Relaxed surfaces of Pd6AuAl (C2/m)

Miller indices refer to the conventional cell with roughly a = 8.8 Å, b = 3.9 Å, c = 7.8 Å, beta = 116.1°. A slab's termination, or an adsorbate's site, needn't be the most stable one. Unless it was free, the lattice is the bulk crystal's, which may come from another functional.

A (31-2) slab with O added as an adsorbate (Al4Au4OPd24), relaxed in RPBE with the first 16 atoms held:
33
Lattice="7.4131 0 0 -1.0019 7.4306 0 0 0 21.3352" pbc="T T F"
Pd 5.682 0.288 5.918
Au 6.266 3.103 5.876
Pd 4.097 5.004 5.943
Pd -0.465 5.921 5.94
Pd 1.046 1.218 6.019
Pd 3.599 2.129 5.962
Pd 1.547 3.989 6.015
Al 2.075 6.785 6.232
Pd 4.085 0.643 8.229
Al 2.03 2.486 8.231
Au 5.222 6.197 8.245
Pd 6.84 1.583 8.251
Pd 4.624 3.395 8.251
Pd -0.042 4.339 8.285
Pd 2.546 5.247 8.308
Pd 0.475 7.119 8.315
Pd 2.525 0.952 10.51
Pd 0.442 2.807 10.546
Pd 3.036 3.722 10.528
Pd 7.328 0.003 10.633
Au 5.193 1.873 10.602
Pd 5.769 4.671 10.583
Al 0.954 5.598 10.582
Pd 3.572 6.49 10.583
Al 1.061 1.258 12.678
Pd 1.441 4.137 12.755
Pd -0.612 5.925 12.85
Pd 1.962 6.861 12.8
Pd 3.454 2.183 12.884
Au 4.11 4.971 12.944
Pd 5.63 0.306 12.984
Pd 6.243 3.185 12.954
O 7.141 1.502 13.841

A (31-2) slab with O added as an adsorbate (Al4Au4OPd24), relaxed in RPBE with the first 16 atoms held:
33
Lattice="7.4131 0 0 -1.0019 7.4306 0 0 0 21.3352" pbc="T T F"
Pd 5.682 0.288 5.918
Au 6.266 3.103 5.876
Pd 4.097 5.004 5.943
Pd -0.465 5.921 5.94
Pd 1.046 1.218 6.019
Pd 3.599 2.129 5.962
Pd 1.547 3.989 6.015
Al 2.075 6.785 6.232
Pd 4.085 0.643 8.229
Al 2.03 2.486 8.231
Au 5.222 6.197 8.245
Pd 6.84 1.583 8.251
Pd 4.624 3.395 8.251
Pd -0.042 4.339 8.285
Pd 2.546 5.247 8.308
Pd 0.475 7.119 8.315
Pd 0.453 2.822 10.529
Pd 3.049 3.714 10.534
Pd 2.509 0.95 10.553
Au 5.18 1.863 10.585
Pd 5.763 4.675 10.556
Al 0.965 5.598 10.611
Pd 3.528 6.479 10.604
Pd 6.321 7.427 10.592
Al 0.741 1.33 12.664
Pd 1.487 4.105 12.77
Pd -0.566 5.882 12.815
Pd 5.769 0.344 12.903
Pd 6.276 3.108 12.863
Pd 2.028 6.83 12.94
Pd 3.62 2.217 12.989
Au 4.168 4.999 12.95
O 2.068 1.07 13.822

A (31-2) slab with CO added as an adsorbate (Al4Au4COPd24), relaxed in RPBE with the first 16 atoms held:
34
Lattice="7.4131 0 0 -1.0019 7.4306 0 0 0 21.3352" pbc="T T F"
Pd 5.682 0.288 5.918
Au 6.266 3.103 5.876
Pd 4.097 5.004 5.943
Pd -0.465 5.921 5.94
Pd 1.046 1.218 6.019
Pd 3.599 2.129 5.962
Pd 1.547 3.989 6.015
Al 2.075 6.785 6.232
Pd 4.085 0.643 8.229
Al 2.03 2.486 8.231
Au 5.222 6.197 8.245
Pd 6.84 1.583 8.251
Pd 4.624 3.395 8.251
Pd -0.042 4.339 8.285
Pd 2.546 5.247 8.308
Pd 0.475 7.119 8.315
Pd 2.528 0.977 10.524
Pd 0.45 2.835 10.538
Au 5.204 1.885 10.583
Pd 3.043 3.741 10.564
Pd 5.786 4.683 10.59
Al 0.97 5.591 10.598
Pd 3.571 6.51 10.587
Pd 6.329 7.43 10.618
Al 0.948 1.301 12.588
Pd 1.462 4.059 12.826
Pd 1.916 6.872 12.804
Au 4.13 5.038 12.938
Pd -0.604 5.93 12.869
Pd 5.769 0.384 13.015
Pd 3.556 2.198 12.972
Pd 6.291 3.086 12.987
C 5.162 1.887 14.321
O 5.122 1.904 15.506

A (31-2) slab with CO added as an adsorbate (Al4Au4COPd24), relaxed in RPBE with the first 16 atoms held:
34
Lattice="7.4131 0 0 -1.0019 7.4306 0 0 0 21.3352" pbc="T T F"
Pd 5.682 0.288 5.918
Au 6.266 3.103 5.876
Pd 4.097 5.004 5.943
Pd -0.465 5.921 5.94
Pd 1.046 1.218 6.019
Pd 3.599 2.129 5.962
Pd 1.547 3.989 6.015
Al 2.075 6.785 6.232
Pd 4.085 0.643 8.229
Al 2.03 2.486 8.231
Au 5.222 6.197 8.245
Pd 6.84 1.583 8.251
Pd 4.624 3.395 8.251
Pd -0.042 4.339 8.285
Pd 2.546 5.247 8.308
Pd 0.475 7.119 8.315
Pd 2.524 0.931 10.54
Pd 0.465 2.826 10.532
Au 5.188 1.877 10.586
Pd 3.039 3.727 10.558
Pd 5.81 4.682 10.601
Al 0.966 5.585 10.577
Pd 3.562 6.482 10.596
Pd 6.316 7.429 10.614
Al 0.929 1.299 12.596
Pd 5.703 0.34 12.904
Pd 3.458 2.163 12.885
Pd 6.334 3.019 12.894
Pd 1.474 4.122 12.899
Au 4.202 4.955 12.934
Pd 1.971 6.859 12.925
Pd -0.588 5.991 12.975
C 0.957 5.598 14.321
O 1.003 5.58 15.503

A (31-2) slab with CO added as an adsorbate (Al4Au4COPd24), relaxed in RPBE with the first 16 atoms held:
34
Lattice="7.4131 0 0 -1.0019 7.4306 0 0 0 21.3352" pbc="T T F"
Pd 5.682 0.288 5.918
Au 6.266 3.103 5.876
Pd 4.097 5.004 5.943
Pd -0.465 5.921 5.94
Pd 1.046 1.218 6.019
Pd 3.599 2.129 5.962
Pd 1.547 3.989 6.015
Al 2.075 6.785 6.232
Pd 4.085 0.643 8.229
Al 2.03 2.486 8.231
Au 5.222 6.197 8.245
Pd 6.84 1.583 8.251
Pd 4.624 3.395 8.251
Pd -0.042 4.339 8.285
Pd 2.546 5.247 8.308
Pd 0.475 7.119 8.315
Pd 0.487 2.816 10.507
Al 0.958 5.57 10.548
Pd 7.297 0.018 10.604
Pd 2.528 0.899 10.577
Au 5.199 1.875 10.593
Pd 3.077 3.703 10.551
Pd 5.807 4.683 10.579
Pd 3.536 6.464 10.619
Al 0.934 1.322 12.597
Pd 1.525 4.184 12.766
Pd -0.523 6.027 12.829
Pd 6.415 3.111 12.867
Au 4.229 4.976 12.947
Pd 5.742 0.377 12.995
Pd 3.501 2.227 12.991
Pd 2.031 6.939 13.046
C 4.184 0.776 14.313
O 4.185 0.778 15.5

A (31-2) slab with CO added as an adsorbate (Al4Au4COPd24), relaxed in RPBE with the first 16 atoms held:
34
Lattice="7.4131 0 0 -1.0019 7.4306 0 0 0 21.3352" pbc="T T F"
Pd 5.682 0.288 5.918
Au 6.266 3.103 5.876
Pd 4.097 5.004 5.943
Pd -0.465 5.921 5.94
Pd 1.046 1.218 6.019
Pd 3.599 2.129 5.962
Pd 1.547 3.989 6.015
Al 2.075 6.785 6.232
Pd 4.085 0.643 8.229
Al 2.03 2.486 8.231
Au 5.222 6.197 8.245
Pd 6.84 1.583 8.251
Pd 4.624 3.395 8.251
Pd -0.042 4.339 8.285
Pd 2.546 5.247 8.308
Pd 0.475 7.119 8.315
Pd 2.508 0.969 10.497
Pd 3.008 3.733 10.541
Pd 7.291 0.01 10.594
Au 5.167 1.899 10.613
Pd 0.407 2.819 10.572
Pd 5.777 4.675 10.61
Al 0.947 5.611 10.585
Pd 3.557 6.5 10.575
Al 0.938 1.246 12.576
Pd 1.424 4.152 12.785
Pd 1.936 6.885 12.808
Pd 5.671 0.369 12.924
Pd 3.379 2.179 12.902
Au 4.102 5.013 12.936
Pd -0.629 6.015 12.874
Pd 6.27 3.098 13.02
C 6.186 2.926 14.903
O 6.165 2.855 16.054
